Relaxed structures: F-43m CdS(110) on Cm ScAl3N4(010) [wurtzite (11-20)]

5 cells of CdS(110) on 2 of ScAl3N4(010), with [001] along [001]; the film is strained by −2.4% and −4.6% in the plane and +4.2% along its normal. The learned potential PET-MAD placed the film on the substrate, for up to three pairs of terminations. DFT then relaxed up to 6 Å on each side of the interface, with the rest of the substrate held and the rest of the film rigid, and the same atoms of each slab alone.

The strained slab of F-43m CdS(110) alone (55 Cd and 55 S atoms), relaxed in r2SCAN+rVV10:
110
Lattice="5.592 0 0 0.0007 20.2223 0 0 0 35.84" pbc="T T F"
S 4.035 3.953 6.96
S 4.034 7.994 6.961
S 4.035 12.036 6.961
S 4.035 16.084 6.958
S 4.035 20.129 6.96
Cd 2.833 1.93 7.631
Cd 2.831 5.974 7.629
Cd 2.832 10.016 7.63
Cd 2.834 14.06 7.633
Cd 2.833 18.107 7.632
Cd 5.194 3.948 9.177
Cd 5.195 7.992 9.177
Cd 5.195 12.035 9.178
Cd 5.195 16.08 9.177
Cd 5.195 20.125 9.178
S 1.09 1.926 9.374
S 1.091 5.97 9.372
S 1.091 10.014 9.373
S 1.091 14.058 9.374
S 1.09 18.103 9.374
S 3.936 3.938 11.415
S 3.936 7.981 11.414
S 3.936 12.026 11.415
S 3.937 16.07 11.414
S 3.936 20.116 11.415
Cd 2.446 1.914 11.499
Cd 2.446 5.959 11.499
Cd 2.446 10.002 11.499
Cd 2.447 14.047 11.499
Cd 2.447 18.092 11.499
S 1.093 1.907 13.604
Cd 5.194 3.928 13.605
S 1.093 5.951 13.604
Cd 5.195 7.972 13.605
S 1.093 9.995 13.604
Cd 5.195 12.017 13.605
S 1.093 14.04 13.604
Cd 5.195 16.061 13.605
S 1.093 18.084 13.604
Cd 5.195 20.106 13.605
Cd 2.398 1.906 15.763
S 3.889 3.929 15.762
Cd 2.399 5.95 15.763
S 3.889 7.973 15.762
Cd 2.399 9.995 15.763
S 3.889 12.018 15.762
Cd 2.399 14.039 15.763
S 3.889 16.062 15.762
Cd 2.399 18.084 15.763
S 3.89 20.107 15.762
S 1.093 1.907 17.921
Cd 5.194 3.928 17.922
S 1.093 5.951 17.921
Cd 5.195 7.972 17.922
S 1.093 9.995 17.921
Cd 5.195 12.017 17.922
S 1.093 14.04 17.921
Cd 5.195 16.061 17.922
S 1.093 18.084 17.921
Cd 5.195 20.106 17.922
Cd 2.398 1.906 20.08
S 3.889 3.929 20.079
Cd 2.399 5.95 20.08
S 3.889 7.973 20.079
Cd 2.399 9.995 20.08
S 3.889 12.018 20.079
Cd 2.399 14.039 20.08
S 3.889 16.062 20.079
Cd 2.399 18.084 20.08
S 3.89 20.107 20.079
S 1.093 1.907 22.238
Cd 5.194 3.928 22.239
S 1.093 5.951 22.238
Cd 5.195 7.972 22.239
S 1.093 9.995 22.238
Cd 5.195 12.017 22.239
S 1.093 14.04 22.238
Cd 5.195 16.061 22.239
S 1.093 18.084 22.238
Cd 5.195 20.106 22.239
Cd 2.446 1.914 24.342
Cd 2.446 5.958 24.342
Cd 2.446 10.003 24.342
Cd 2.446 14.047 24.342
Cd 2.446 18.092 24.342
S 3.936 3.937 24.429
S 3.936 7.982 24.429
S 3.936 12.026 24.429
S 3.936 16.071 24.429
S 3.936 20.115 24.429
S 1.091 1.925 26.468
S 1.091 5.97 26.468
S 1.092 10.014 26.468
S 1.092 14.059 26.468
S 1.092 18.103 26.468
Cd 5.196 3.947 26.665
Cd 5.196 7.991 26.665
Cd 5.196 12.036 26.665
Cd 5.196 16.08 26.665
Cd 5.196 20.125 26.665
Cd 2.834 1.928 28.211
Cd 2.834 5.973 28.211
Cd 2.834 10.017 28.211
Cd 2.834 14.062 28.211
Cd 2.834 18.106 28.211
S 4.035 3.95 28.882
S 4.036 7.994 28.882
S 4.036 12.039 28.882
S 4.036 16.083 28.882
S 4.036 20.128 28.882
